Relaxed structures: amorphous SiO2/HfO2 with an oxide layer of 75% B and 25% Sc

Each slab has the added oxide between SiO2 below and HfO2 above. Learned potentials melted, quenched and relaxed it. DFT then relaxed only its middle, for up to 12 steps.

A slab (B6Hf24O108Sc2Si24), relaxed in r2SCAN:
164
Lattice="10.5 0 0 0 10.5 0 0 0 29" pbc="T T F"
O 4.413 2.258 5.394
O 3.94 5.146 5.444
O 2.058 3.404 5.583
O 4.41 7.723 5.698
O 5.436 10.142 5.785
O 2.868 0.084 5.855
Si 3.628 3.621 5.928
O 1.858 6.798 5.853
O 9.622 7.086 5.902
Si 4.308 0.776 6.143
O 0.536 1.276 6.091
O 7.02 7.79 6.06
Si 3.434 6.524 6.18
Si 5.616 8.594 6.349
O 0.703 9.109 6.272
O 10.113 3.799 6.423
Si 0.883 2.815 6.512
O 7.891 5.193 6.533
Si 0.564 7.515 6.53
Si 1.424 10.497 6.591
Si 8.194 6.815 6.654
O 8.135 2.381 7.245
Si 8.693 3.921 7.197
O 3.928 3.719 7.517
O 4.317 1.161 7.734
O 3.536 6.479 7.79
O 1.507 2.741 8.028
O 5.439 8.671 7.966
O 0.491 7.145 8.126
O 1.609 0.13 8.213
O 8.406 7.182 8.234
O 6.822 0.281 8.262
Si 7.302 1.797 8.529
Si 4.563 2.6 8.471
O 6.127 2.892 8.569
O 8.848 4.271 8.758
Si 1.221 1.483 9.015
Si 6.03 9.64 9.116
O 10.133 1.433 9.212
Si 9.74 7.282 9.173
Si 3.974 6.483 9.341
O 5.528 5.995 9.568
O 3.982 2.725 9.93
O 4.797 10.208 10.046
O 7.821 1.787 10.058
O 3.777 7.888 10.146
O 6.953 8.768 10.088
O 3.036 5.472 10.204
O 9.809 8.614 10.159
Si 9.014 4.586 10.307
O 9.744 6.045 10.283
O 1.852 1.502 10.503
Si 9.34 1.769 10.576
O 7.515 4.594 10.877
O 9.734 3.298 11.045
Si 6.201 5.486 10.978
Si 4.142 9.134 11.102
Si 3.1 2.278 11.179
O 9.56 0.504 11.553
Si 9.55 9.361 11.607
Si 3.441 4.972 11.695
Si 6.806 8.34 11.652
O 5.047 4.678 11.763
O 6.713 6.756 11.839
O 2.627 3.601 11.981
O 2.89 9.495 12.063
O 3.97 1.393 12.159
O 5.361 8.876 12.18
O 8.14 8.928 12.3
O 0.17 9.018 12.726
O 3.182 6.059 12.84
B 4.63 1.095 13.321
O 5.864 1.532 13.517
Si 2.763 9.787 13.666
B 0.155 9.696 13.936
O 1.34 0.001 14.138
O 3.924 0.292 14.202
B 6.753 1.675 14.588
Hf 3.483 6.669 14.649
O 2.774 8.453 14.551
O 9.717 9.643 14.852
O 7.026 2.939 14.966
O 7.286 0.576 15.19
O 5.154 6.795 15.677
O 10.055 1.777 15.829
O 3.724 3.418 15.835
O 2.488 5.445 15.754
B 2.487 4.077 15.88
O 1.349 3.385 16.014
Sc 1.402 1.122 16.123
Hf 8.842 0.241 16.337
B 4.047 2.336 16.639
Sc 6.893 3.481 16.804
B 5.164 6.3 16.929
O 3.18 1.386 17.044
O 8.587 4.661 17.203
O 5.537 5.016 17.24
O 0.607 10.165 17.205
O 5.27 2.226 17.256
Hf 10.104 3.342 17.254
O 8.319 2.055 17.423
O 4.618 6.888 18.058
O 8.213 10.118 18.192
O 0.899 1.999 18.25
O 8.001 6.996 18.367
O 1.062 4.769 18.514
O 4.494 9.914 18.479
Hf 4.498 1.253 19.02
O 6.727 3.587 19.061
Hf 1 10.143 19.12
Hf 4.822 4.875 19.198
Hf 8.176 5.152 19.166
O 3.52 3.285 19.26
O 2.344 8.511 19.336
Hf 8.147 1.688 19.385
O 9.468 3.37 19.359
O 10.339 8.468 19.38
Hf 1.129 6.824 19.474
Hf 4.505 8.286 19.516
Hf 8.184 8.53 19.456
Hf 1.515 3.175 19.64
O 2.648 0.821 19.931
O 6.319 1.003 19.924
O 9.851 0.631 19.998
O 6.313 5.857 20.026
O 3.025 5.952 19.966
O 9.855 5.986 20.047
O 6.326 8.715 20.034
O 1.112 2.084 21.574
O 4.614 2.082 21.571
O 8.114 2.082 21.572
O 1.113 7.335 21.581
O 4.612 7.333 21.576
O 8.117 7.331 21.579
O 1.115 4.809 21.773
O 4.614 4.808 21.772
O 8.117 4.806 21.771
O 1.115 10.057 21.771
O 4.615 10.056 21.768
O 8.119 10.055 21.771
Hf 2.865 0.671 22.056
Hf 6.368 0.669 22.056
Hf 9.866 0.671 22.058
Hf 2.864 5.923 22.064
Hf 6.366 5.92 22.062
Hf 9.865 5.922 22.065
Hf 1.114 3.335 23.159
Hf 4.614 3.333 23.157
Hf 8.115 3.333 23.157
Hf 1.115 8.587 23.164
Hf 4.616 8.585 23.16
Hf 8.117 8.585 23.162
O 2.867 2.04 23.527
O 6.365 2.04 23.525
O 9.862 2.039 23.53
O 2.87 7.291 23.536
O 6.363 7.292 23.531
O 9.863 7.289 23.54
O 2.864 4.481 23.587
O 6.365 4.481 23.585
O 9.865 4.48 23.587
O 2.864 9.733 23.584
O 6.367 9.733 23.583
O 9.867 9.731 23.587

A slab (B6Hf24O108Sc2Si24), relaxed in r2SCAN:
164
Lattice="10.5 0 0 0 10.5 0 0 0 29" pbc="T T F"
O 0.461 9.756 5.317
O 0.655 1.933 5.423
O 9.621 7.134 5.513
O 3.019 0.403 5.75
O 9.746 4.379 5.817
Si 1.363 0.512 5.927
Si 9.87 8.713 6.011
O 8.379 9.39 6.001
Si 10.28 2.947 6.408
O 5.738 10.232 6.43
Si 9.252 5.818 6.46
Si 4.124 10.233 6.808
O 8.962 2.128 6.946
O 7.651 5.815 6.866
O 4.944 6.432 6.944
O 3.642 8.702 6.868
Si 7.14 9.61 7.058
O 2.16 6.698 7.407
O 1.25 0.537 7.543
O 0.056 8.493 7.464
Si 3.674 7.267 7.579
O 0.745 3.134 7.723
Si 6.43 6.566 7.658
O 6.796 8.162 7.721
O 10.139 5.967 7.817
Si 0.728 7.141 8.059
O 7.773 0.113 8.171
O 4.055 0.388 8.301
Si 8.644 1.46 8.398
Si 0.999 1.764 8.58
O 10.06 1.299 9.206
O 6.143 5.999 9.18
O 3.961 7.389 9.174
O 7.883 2.494 9.389
O 2.188 1.75 9.636
O 0.946 7.339 9.6
Si 3.416 0.677 9.753
O 2.942 9.707 10.237
O 4.622 3.967 10.33
Si 5.799 5.089 10.472
Si 3.717 8.299 10.51
O 4.398 1.406 10.808
Si 8.159 3.113 10.858
O 7.178 4.393 10.945
O 9.617 3.735 11.241
Si 1.14 7.335 11.173
O 5.115 8.748 11.213
Si 4.248 2.876 11.517
O 2.737 7.426 11.47
O 5.339 6 11.725
O 0.404 8.695 11.652
O 0.53 5.983 11.774
O 7.711 2.012 12
O 2.893 3.069 12.344
Si 10.126 4.798 12.386
O 5.423 3.067 12.65
Si 5.688 8.837 12.72
O 7.308 8.644 12.779
O 8.776 5.575 12.997
Si 0.401 9.321 13.125
O 10.332 0.318 13.291
Si 6.804 2.521 13.256
Si 5.111 6.111 13.325
O 5.362 10.261 13.431
O 0.449 4.101 13.577
B 7.705 5.011 13.587
O 5.001 7.686 13.604
O 1.881 9.208 13.735
O 7.73 3.685 13.946
O 3.864 5.335 13.938
O 9.828 8.339 13.941
O 6.574 5.689 14.018
Si 8.242 8.777 14.101
Hf 2.621 3.838 14.226
B 9.44 0.699 14.3
O 6.436 1.569 14.498
O 8.351 10.348 14.506
B 5.785 0.395 14.554
O 9.607 1.811 15.009
O 7.835 7.819 15.311
Si 2.118 8.914 15.324
O 3.739 2.658 15.421
O 3.733 8.793 15.542
Hf 10.126 3.64 15.682
O 1.272 7.619 15.696
O 1.489 4.004 15.84
O 5.534 10.386 15.839
O 9.174 5.437 16.035
O 1.712 10.226 16.164
Sc 7.042 6.108 16.275
Hf 9.857 7.54 16.269
B 4.388 9.67 16.289
B 3.829 2.487 16.756
O 5.305 6.117 16.896
O 9.609 9.335 16.944
O 5.01 2.501 17.503
O 2.807 2.184 17.65
O 9.874 3.413 17.64
O 4.064 10.059 17.561
O 8.07 7.015 17.802
Hf 2.003 0.283 18.023
O 7.56 1.582 17.98
O 0.146 6.779 17.968
Hf 5.844 0.595 18.053
O 0.198 1.062 18.187
O 7.306 4.577 18.177
Hf 8.958 0.042 18.373
Hf 9.265 5.252 18.422
O 6.983 9.553 18.553
Sc 5.328 5.395 18.693
O 3.353 4.672 19.091
O 1.02 4.451 19.236
O 1.708 9.252 19.166
B 2.116 5.215 19.405
Hf 0.184 2.624 19.544
Hf 3.892 2.721 19.573
Hf 7.416 2.975 19.58
Hf 0.459 7.873 19.642
Hf 7.532 7.86 19.582
O 9.285 9.107 19.716
O 5.387 1.202 19.872
O 5.597 3.767 19.95
O 2.112 1.632 19.991
O 9.085 3.94 20.011
O 2.002 6.443 20.009
O 5.892 6.764 19.962
O 9.017 1.401 20.068
O 9.127 6.57 20.094
O 0.364 2.567 21.72
O 3.861 2.569 21.717
O 7.362 2.57 21.717
O 0.366 7.82 21.713
O 3.864 7.819 21.715
O 7.366 7.821 21.714
O 0.363 0.041 21.913
O 3.863 0.042 21.91
O 7.365 0.044 21.911
O 0.36 5.292 21.914
O 3.864 5.292 21.912
O 7.361 5.292 21.912
Hf 2.113 1.156 22.201
Hf 5.614 1.157 22.199
Hf 9.115 1.157 22.202
Hf 2.112 6.406 22.197
Hf 5.613 6.407 22.198
Hf 9.111 6.406 22.2
Hf 0.362 3.82 23.303
Hf 3.862 3.819 23.302
Hf 7.36 3.82 23.302
Hf 0.363 9.067 23.3
Hf 3.863 9.07 23.299
Hf 7.364 9.071 23.299
O 2.113 2.524 23.674
O 5.612 2.523 23.672
O 9.114 2.525 23.674
O 2.112 4.965 23.725
O 5.612 4.966 23.726
O 9.109 4.966 23.728
O 2.112 7.774 23.668
O 5.615 7.776 23.669
O 9.113 7.775 23.67
O 2.114 10.215 23.727
O 5.612 10.216 23.724
O 9.112 10.217 23.728

A slab (B6Hf24O108Sc2Si24), relaxed in r2SCAN:
164
Lattice="10.5 0 0 0 10.5 0 0 0 29" pbc="T T F"
O 3.448 8.718 5.377
O 0.634 7.739 5.532
O 6.03 9.548 5.507
O 8.596 8.468 5.866
O 4.009 0.845 5.974
O 7.993 0.663 6.139
Si 2.166 7.961 6.103
Si 4.506 9.771 6.089
O 9.42 3.087 6.257
O 9.349 5.873 6.349
O 2.666 6.396 6.329
Si 7.485 9.611 6.28
O 3.148 3.468 6.441
Si 9.773 7.464 6.422
O 10.472 0.589 6.523
Si 9.185 1.55 6.817
Si 3.411 1.947 7.036
Si 2.521 4.906 7.037
Si 9.834 4.478 7.062
O 0.948 4.583 7.211
O 1.863 9.152 7.218
Si 1.078 0.036 7.579
O 2.069 1.305 7.694
O 4.611 9.432 7.686
O 7.209 9.273 7.843
O 10.144 7.732 7.998
O 4.399 2.02 8.334
O 8.902 1.745 8.417
O 3.348 5.159 8.395
O 9.188 4.302 8.551
Si 5.838 8.989 8.641
O 0.243 10.16 8.919
O 5.655 7.423 9.029
Si 4.564 6.027 9.281
Si 0.022 8.575 9.325
Si 8.959 2.983 9.46
Si 4.706 1.165 9.702
O 5.6 4.869 9.675
O 5.71 10.332 9.668
O 1.454 7.959 9.771
O 7.548 3.137 10.197
O 3.375 0.762 10.49
O 10.147 2.781 10.521
O 3.657 6.56 10.49
O 9.4 8.311 10.469
Si 6.174 3.764 10.738
O 5.154 2.443 10.753
Si 2.384 7.419 10.95
O 3.076 8.757 11.616
O 1.429 6.461 11.843
Si 8.847 8.241 12.009
O 7.716 9.457 12.017
Si 0.079 2.721 12.087
Sc 3.479 1.698 12.15
O 6.334 4.445 12.17
O 1.631 2.308 12.254
B 6.818 10.294 12.403
O 8.138 6.903 12.535
O 10.471 4.292 12.646
O 5.939 0.615 12.68
O 9.463 1.762 12.81
O 10.143 8.681 12.904
B 2.91 9.205 12.869
Si 1.006 5.459 13.039
O 3.455 10.423 13.36
O 2.382 4.843 13.611
Hf 7.01 5.596 13.684
O 2.201 8.438 13.716
O 3.916 3.102 13.962
Si 0.648 8.172 14.066
O 0.379 6.507 14.162
Si 9.371 1.109 14.33
B 2.661 3.699 14.275
O 5.636 6.742 14.382
O 0.399 0.766 14.653
O 5.131 9.014 14.727
O 8.466 10.264 14.663
O 6.341 3.69 14.939
Si 4.22 10.318 14.891
O 8.35 5.24 15.091
B 4.956 7.665 15.149
Si 4.983 2.906 15.244
O 1.957 3.1 15.226
O 8.706 2.218 15.277
O 4.998 1.21 15.37
O 0.529 8.663 15.545
O 8.587 7.879 15.927
O 10.47 4.167 16.05
O 3.032 10.187 15.965
B 0.883 3.194 16.116
Si 8.374 9.476 16.138
Hf 9.848 6.327 16.186
O 4.14 7.362 16.16
Hf 1.037 0.024 16.395
Hf 8.066 3.626 16.389
O 4.359 3.347 16.673
O 0.938 2.129 17.038
O 7.053 9.799 16.98
O 9.609 10.108 17.082
O 0.963 6.532 17.226
O 6.674 2.463 17.559
O 6.272 5.695 17.571
Sc 3.297 8.511 17.627
Hf 4.831 1.311 17.841
O 8.959 5.417 17.831
O 1.471 9.46 18.04
O 4.74 9.813 18.009
O 9.13 3.024 18.12
Hf 4.418 5.056 18.088
O 2.493 4.294 18.644
O 3.156 1.627 18.701
O 3.321 6.754 18.683
B 9.259 4.302 18.823
O 8.293 8.143 18.923
Hf 6.688 9.47 18.985
Hf 1.481 2.527 19.062
Hf 1.459 6.083 19.059
Hf 10.062 9.535 19.06
Hf 7.301 6.275 19.155
O 8.31 0.345 19.343
Hf 7.621 2.226 19.352
O 5.837 0.982 19.539
O 0.093 4.374 19.478
O 0.341 0.887 19.616
O 5.289 4.351 19.615
O 5.827 7.716 19.582
O 8.143 4.357 19.728
O 0.293 7.714 19.664
O 1.551 2.565 21.249
O 6.801 2.555 21.25
O 1.554 6.053 21.244
O 6.803 6.057 21.247
O 1.553 9.556 21.248
O 6.804 9.551 21.249
O 4.276 2.554 21.443
O 9.524 2.559 21.44
O 4.278 6.054 21.44
O 9.527 6.057 21.437
O 4.278 9.554 21.44
O 9.529 9.56 21.442
Hf 0.142 0.81 21.733
Hf 5.393 0.804 21.733
Hf 0.145 4.308 21.73
Hf 5.393 4.306 21.732
Hf 0.145 7.806 21.728
Hf 5.396 7.804 21.733
Hf 2.808 2.556 22.831
Hf 8.058 2.557 22.833
Hf 2.809 6.054 22.828
Hf 8.061 6.055 22.83
Hf 2.809 9.553 22.83
Hf 8.059 9.555 22.831
O 1.515 0.812 23.202
O 6.765 0.805 23.203
O 1.516 4.312 23.206
O 6.768 4.309 23.203
O 1.517 7.805 23.2
O 6.768 7.806 23.206
O 3.955 0.803 23.256
O 9.206 0.808 23.258
O 3.958 4.305 23.256
O 9.209 4.307 23.256
O 3.958 7.804 23.256
O 9.209 7.805 23.253

A slab (B6Hf24O108Sc2Si24), relaxed in r2SCAN:
164
Lattice="10.5 0 0 0 10.5 0 0 0 29" pbc="T T F"
O 6.463 9.793 5.445
O 0.962 0.732 5.498
O 8.982 10.395 5.505
O 3.79 0.089 5.726
O 9.45 2.54 5.746
O 8.366 7.775 5.683
O 7.145 3.904 5.825
Si 7.912 9.303 6.024
Si 9.97 1.032 6.106
O 9.337 5.275 6.056
O 4.889 5.607 6.129
O 4.597 8.189 6.173
Si 5.062 9.721 6.283
Si 2.286 0.317 6.362
O 4.737 3.018 6.369
Si 8.681 3.822 6.393
Si 5.747 4.28 6.56
Si 9.066 6.73 6.737
Si 4.341 6.861 7.034
O 0.046 7.358 7.067
O 1.889 9.407 7.074
O 2.49 1.681 7.236
O 2.732 6.909 7.379
Si 3.699 2.698 7.558
Si 1.471 7.931 7.631
O 9.979 0.842 7.722
O 7.829 9.237 7.657
O 5.452 10.163 7.822
O 8.748 3.639 8.013
O 8.011 6.479 7.997
O 3.157 4.156 8.099
O 6.177 4.528 8.111
O 5.326 6.929 8.343
O 0.675 4.201 8.737
Si 6.609 5.971 8.718
Si 6.807 9.943 8.712
O 4.516 2.015 8.777
O 7.642 0.748 9.193
Si 9.29 0.813 9.189
O 1.302 8.217 9.216
Si 9.714 3.703 9.297
Si 2.177 4.202 9.391
O 9.732 2.198 9.925
O 9.793 9.949 9.877
O 6.424 8.971 9.992
Si 3.714 1.777 10.166
O 2.487 2.834 10.245
O 9.142 4.783 10.347
O 2.558 5.443 10.343
O 6.704 6.31 10.294
Si 0.234 8.706 10.321
O 3.305 0.201 10.44
O 9.816 7.394 10.584
O 4.318 7.328 10.8
Si 5.908 7.647 10.824
Si 9.464 5.998 11.374
B 4.247 0.288 11.47
O 4.719 1.61 11.467
Si 3.402 6.204 11.505
O 0.975 9.291 11.635
O 0.272 5.489 12.23
O 4.651 9.786 12.236
O 4.303 5.208 12.422
O 6.209 7.829 12.445
O 8.37 6.378 12.454
O 2.392 6.925 12.545
B 1.04 9.038 12.973
Si 0.995 6.505 13.247
O 0.15 7.926 13.372
Si 5.457 8.994 13.384
Sc 8.295 7.909 13.598
O 3.912 3.131 13.903
Si 4.409 4.651 13.947
O 1.81 9.635 13.854
O 6.887 9.599 13.939
O 4.643 0.918 14.447
O 5.92 4.778 14.518
B 3.752 1.966 14.572
O 8.303 1.347 14.722
O 1.16 5.916 14.735
O 4.541 8.703 14.653
B 9.032 2.497 14.914
O 8.338 3.697 14.872
O 3.491 5.466 15.003
O 10.351 2.461 15.183
O 8.078 6.85 15.199
Hf 6.627 0.609 15.33
Sc 3.132 10.085 15.288
O 2.659 1.704 15.366
Si 6.9 3.966 15.53
B 2.229 5.521 15.536
O 9.299 8.815 15.676
O 6.154 2.532 15.906
B 8.789 7.585 16.045
Hf 0.919 1.692 16.643
O 1.531 10.209 16.643
O 1.962 5.271 16.826
O 4.566 0.291 17.043
O 7.002 4.665 16.988
O 7.089 0.018 17.164
O 9.236 7.203 17.327
Hf 10.426 9.234 17.359
O 9.822 0.676 17.545
O 4.405 4 17.536
O 4.141 7.453 17.49
O 6.619 7.56 17.522
O 9.667 4.136 17.618
Hf 5.143 2.132 17.815
Hf 5.471 5.83 17.826
Hf 0.236 5.747 17.931
O 1.179 7.802 18.049
Hf 5.4 9.151 18.003
O 1.703 2.738 18.068
O 6.902 2.278 18.682
Hf 8.228 0.575 18.947
Hf 8.216 3.983 18.945
Hf 2.893 3.968 19.012
Hf 2.86 7.387 19.067
Hf 7.94 7.498 19.088
O 9.392 9.2 19.217
O 6.839 5.695 19.272
O 1.608 5.569 19.35
O 4.15 5.753 19.445
O 6.843 9.308 19.389
O 4.138 2.347 19.489
O 9.363 5.854 19.509
O 4.038 9.047 19.47
O 9.221 2.264 19.561
O 8.185 0.495 21.14
O 8.185 3.991 21.14
O 8.187 7.489 21.137
O 2.932 0.489 21.154
O 2.933 3.979 21.161
O 2.935 7.477 21.154
O 0.21 0.491 21.349
O 5.456 0.491 21.338
O 5.458 3.989 21.343
O 0.213 7.492 21.345
O 5.459 7.487 21.334
O 0.211 3.989 21.353
Hf 4.338 2.239 21.64
Hf 9.594 2.241 21.632
Hf 4.34 5.737 21.639
Hf 9.596 5.741 21.628
Hf 4.342 9.237 21.631
Hf 9.597 9.241 21.629
Hf 1.678 0.487 22.741
Hf 6.926 0.491 22.723
Hf 1.676 3.986 22.745
Hf 6.929 3.991 22.725
Hf 1.677 7.486 22.738
Hf 6.929 7.49 22.72
O 2.969 2.231 23.118
O 8.216 2.245 23.097
O 2.968 5.735 23.113
O 8.217 5.745 23.092
O 2.969 9.232 23.102
O 8.216 9.242 23.09
O 0.525 2.238 23.169
O 5.777 2.241 23.159
O 0.525 5.741 23.165
O 5.778 5.744 23.159
O 0.526 9.239 23.166
O 5.778 9.241 23.152

A slab (B6Hf24O108Sc2Si24), relaxed in r2SCAN:
164
Lattice="10.5 0 0 0 10.5 0 0 0 29" pbc="T T F"
O 3.967 4.629 5.402
O 3.258 1.998 5.637
O 1.226 3.705 5.693
O 4.621 7.228 5.735
Si 2.859 3.557 5.997
O 6.643 5.344 6.065
Si 5.016 5.669 6.149
O 9.304 4.615 6.445
O 6.356 9.007 6.399
O 9.648 1.973 6.465
O 8.404 7.239 6.503
O 3.869 9.921 6.454
O 8.76 9.915 6.626
Si 10.417 3.417 6.676
Si 4.815 8.59 6.669
Si 8.084 5.656 6.83
Si 3.644 0.997 6.884
Si 7.81 8.662 7.031
Si 8.967 0.831 7.414
O 5.014 1.647 7.473
O 2.965 3.715 7.608
O 4.716 5.544 7.727
O 2.458 1.23 8.026
O 7.546 1.38 7.972
O 0.539 3.223 8.194
O 4.599 8.04 8.198
O 2.336 6.853 8.382
O 8.011 5.58 8.458
Si 6.07 1.26 8.62
Si 2.073 2.758 8.56
Si 3.93 6.607 8.624
O 9.85 0.458 8.709
O 7.625 8.585 8.664
O 5.637 10.237 8.988
O 10.43 6.488 9.182
O 0.984 8.976 9.274
Si 1.223 7.401 9.394
Si 9.024 5.863 9.721
O 5.854 2.255 9.844
Si 6.589 9.175 9.794
Si 0.035 10.108 9.936
O 2.414 3.101 10.075
O 4.051 6.056 10.133
O 9.265 4.471 10.512
O 5.888 7.985 10.648
O 0.783 0.693 10.92
O 8.507 6.884 10.876
O 1.792 7.203 10.878
O 7.231 10.147 10.948
O 9.681 9.188 10.959
Si 5.829 2.598 11.413
Si 3.078 6.408 11.388
Si 2.876 3.508 11.563
O 4.458 3.37 11.748
O 7.182 3.393 11.707
Si 8.739 3.755 11.865
Si 9.292 7.899 11.87
O 9.703 2.447 12.046
O 2.565 5.021 12.034
Si 0.581 1.633 12.225
Si 5.433 7.819 12.214
O 3.863 7.441 12.317
O 5.769 1.304 12.354
Si 6.622 10.459 12.441
O 1.926 2.558 12.492
O 10.475 7.112 12.69
O 5.612 9.277 12.887
O 8.282 8.435 12.998
O 6.182 6.673 13.064
O 8.735 4.705 13.174
O 0.904 9.115 13.318
B 0.919 7.735 13.482
O 7.797 0.151 13.556
O 0.644 0.907 13.718
B 8.36 9.458 13.928
B 0.963 10.118 14.224
O 1.777 7.107 14.319
B 5.99 6.579 14.444
O 0.145 3.602 14.468
Si 9.438 4.609 14.623
O 3.395 1.356 15.02
O 4.737 6.429 14.957
O 8.892 9.227 15.137
Hf 1.695 2.527 15.152
O 7.076 6.745 15.245
O 9.702 6.034 15.314
O 1.282 10.007 15.503
O 5.897 3.718 15.669
O 2.44 4.337 15.731
Hf 2.93 6.255 15.708
O 5.272 10.408 15.721
B 4.034 0.529 15.836
O 8.367 3.842 15.758
B 7.075 3.295 16.02
Hf 8.632 7.523 16.122
O 1.002 2.414 16.897
O 3.433 0.076 17.086
O 7.181 2.561 17.249
O 1.61 6.769 17.238
O 3.694 8.004 17.179
Sc 1.823 9.137 17.153
Hf 5.269 9.27 17.348
O 7.035 8.275 17.421
O 3.618 2.641 17.56
Sc 5.21 3.831 17.64
O 10.327 8.589 17.612
O 3.828 5.296 17.722
Hf 1.948 3.921 17.942
Hf 8.578 4.162 17.936
O 8.811 6.292 17.873
O 10.484 4.595 18.15
O 6.759 5.099 18.439
O 1.541 0.04 18.756
O 5.408 0.148 18.787
O 8.581 0.264 18.823
Hf 0.245 6.6 18.793
Hf 3.32 1.24 18.915
Hf 3.317 6.798 18.959
Hf 7.148 6.991 19.003
Hf 7.022 1.454 19.056
Hf 10.204 9.828 19.192
O 1.877 5.449 19.427
O 5.236 7.72 19.38
O 2.001 2.665 19.511
O 5.354 2.695 19.462
O 8.492 2.948 19.472
O 1.712 8.047 19.487
O 8.924 8.025 19.605
O 0.028 1.435 21.124
O 3.533 1.436 21.128
O 7.03 1.437 21.127
O 0.031 6.685 21.124
O 3.532 6.686 21.127
O 7.026 6.686 21.128
O 0.032 3.961 21.319
O 3.534 3.963 21.319
O 7.027 3.963 21.321
O 0.03 9.213 21.319
O 3.533 9.212 21.32
O 7.029 9.214 21.318
Hf 1.783 2.847 21.607
Hf 5.28 2.845 21.611
Hf 8.779 2.847 21.608
Hf 1.781 8.098 21.605
Hf 5.281 8.095 21.609
Hf 8.78 8.098 21.608
Hf 0.032 0.185 22.708
Hf 3.533 0.182 22.711
Hf 7.031 0.183 22.71
Hf 0.032 5.432 22.707
Hf 3.532 5.432 22.71
Hf 7.03 5.431 22.712
O 1.777 1.478 23.081
O 5.285 1.476 23.087
O 8.783 1.477 23.083
O 1.784 4.284 23.134
O 5.279 4.282 23.142
O 8.78 4.283 23.134
O 1.778 6.726 23.077
O 5.281 6.725 23.085
O 8.782 6.724 23.078
O 1.783 9.537 23.132
O 5.282 9.533 23.138
O 8.78 9.534 23.134

A slab (B6Hf24O108Sc2Si24), relaxed in r2SCAN:
164
Lattice="10.5 0 0 0 10.5 0 0 0 29" pbc="T T F"
O 2.502 4.258 5.193
O 5.231 5.897 5.415
O 10.445 3.09 5.611
Si 3.899 4.96 5.842
O 7.493 2.953 6.037
O 7.966 6.501 6.072
Si 1.437 3.488 6.206
O 4.702 3.563 6.17
Si 9.06 3.06 6.551
Si 6.396 6.218 6.559
O 0.376 6.528 6.584
O 3.147 6.063 6.815
O 2.119 2.193 6.87
Si 6.14 3.351 6.919
Si 9.309 6.097 6.954
O 9.16 4.525 7.196
O 5.918 7.503 7.415
O 6.425 4.864 7.496
Si 1.668 5.991 7.505
O 9.197 1.808 7.585
O 1.319 4.409 7.566
O 5.834 2.175 7.989
O 3.481 0.656 8.235
O 5.696 10.062 8.153
Si 2.323 1.757 8.422
O 9.209 6.753 8.403
Si 6.169 8.598 8.574
Si 5.029 0.92 8.653
O 7.749 8.847 8.765
O 0.892 1.212 8.944
O 1.892 6.64 8.985
Si 9.854 1.72 9.067
O 2.907 2.816 9.511
Si 8.445 7.512 9.545
O 9.77 3.171 9.78
O 5.341 8.227 9.944
O 9.02 0.715 10.02
O 7.216 6.59 10.074
O 5.004 1.431 10.224
Si 1.937 7.026 10.554
Si 4.025 2.658 10.706
O 4.687 4.141 10.852
O 9.397 7.48 10.868
O 1.579 8.599 10.857
O 3.378 6.516 11.029
Si 6.209 7.403 11.057
Si 10.008 3.408 11.351
O 0.951 6.126 11.46
Si 8.938 0.604 11.631
O 1.039 3.204 11.735
O 1.636 0.602 11.783
O 9.308 4.798 11.773
Si 4.291 5.42 11.775
Si 9.921 6.318 11.896
O 7.074 8.525 11.855
Si 1.042 9.629 12.015
O 5.596 6.34 12.078
O 9.935 9.928 12.088
O 7.465 0.34 12.2
O 9.213 2.177 12.206
O 3.414 2.324 12.166
B 6.671 9.734 12.354
Si 1.864 2.027 12.559
O 5.487 9.85 12.978
O 3.646 4.918 13.15
O 9.749 6.741 13.444
O 1.453 8.961 13.441
O 1.293 2.116 14.045
O 3.048 0.071 14.249
O 7.226 4.086 14.166
B 2.515 9.313 14.223
Sc 8.772 2.943 14.3
Si 3.955 4.767 14.722
Hf 4.89 9.889 14.807
O 9.829 4.443 14.86
Si 9.581 6.025 14.902
O 3.299 8.418 14.92
O 9.535 0.955 14.976
O 5.334 5.699 15.038
O 4.36 3.231 15.06
O 7.458 10.108 15.088
B 8.237 0.698 15.338
Si 6.847 5.119 15.321
O 7.974 6.392 15.335
O 2.924 5.542 15.635
B 3.945 2.195 15.847
O 5.633 8.321 15.831
Hf 0.986 1.353 15.937
O 7.641 1.848 15.867
O 4.903 1.107 15.996
O 0.065 6.647 16.036
Sc 4.035 7.039 16.317
O 2.756 2.088 16.414
Hf 7.525 8.515 16.494
O 9.502 8.666 16.596
O 1.461 10.083 16.601
O 6.834 4.477 16.795
B 10.434 7.744 16.84
Hf 6.356 1.578 17.443
O 0.291 2.107 17.674
O 7.163 10.165 17.743
O 4.786 2.848 17.931
O 4.535 5.893 17.973
O 7.285 7.309 18.003
O 0.759 7.839 17.986
O 3.728 8.361 18.047
Hf 2.128 9.456 18.329
Hf 5.854 4.515 18.552
O 7.436 2.848 18.712
O 2.27 0.732 19.315
O 5.569 0.82 19.369
B 8.465 2.411 19.504
O 8.775 1.062 19.611
Hf 0.629 2.085 19.587
Hf 4.252 7.077 19.635
Hf 3.976 2.095 19.705
O 9.51 6.033 19.685
O 2.534 6.018 19.812
Hf 0.818 6.86 19.835
Hf 7.811 6.96 19.836
Hf 7.238 10.146 19.775
O 6.002 5.965 20.007
O 2.178 3.19 20.117
O 9.379 3.252 20.101
O 1.969 8.585 20.194
O 5.842 8.643 20.208
O 8.766 8.765 20.153
O 5.319 3.474 20.262
O 0.423 2.105 21.843
O 3.921 2.105 21.843
O 7.423 2.107 21.842
O 0.424 7.355 21.845
O 3.922 7.355 21.846
O 7.426 7.356 21.845
O 0.429 4.632 22.04
O 3.928 4.631 22.039
O 7.428 4.634 22.037
O 0.427 9.881 22.039
O 3.927 9.881 22.039
O 7.427 9.882 22.036
Hf 2.177 3.517 22.329
Hf 5.678 3.518 22.326
Hf 9.178 3.519 22.327
Hf 2.176 8.767 22.331
Hf 5.677 8.769 22.328
Hf 9.177 8.768 22.329
Hf 0.427 0.854 23.427
Hf 3.928 0.854 23.427
Hf 7.428 0.854 23.425
Hf 0.429 6.103 23.429
Hf 3.929 6.102 23.429
Hf 7.429 6.103 23.428
O 2.174 2.147 23.802
O 5.675 2.148 23.798
O 9.175 2.148 23.798
O 2.174 7.396 23.804
O 5.675 7.397 23.801
O 9.177 7.398 23.802
O 2.18 4.955 23.854
O 5.68 4.956 23.853
O 9.178 4.957 23.852
O 2.178 10.205 23.853
O 5.679 10.207 23.852
O 9.177 10.206 23.852
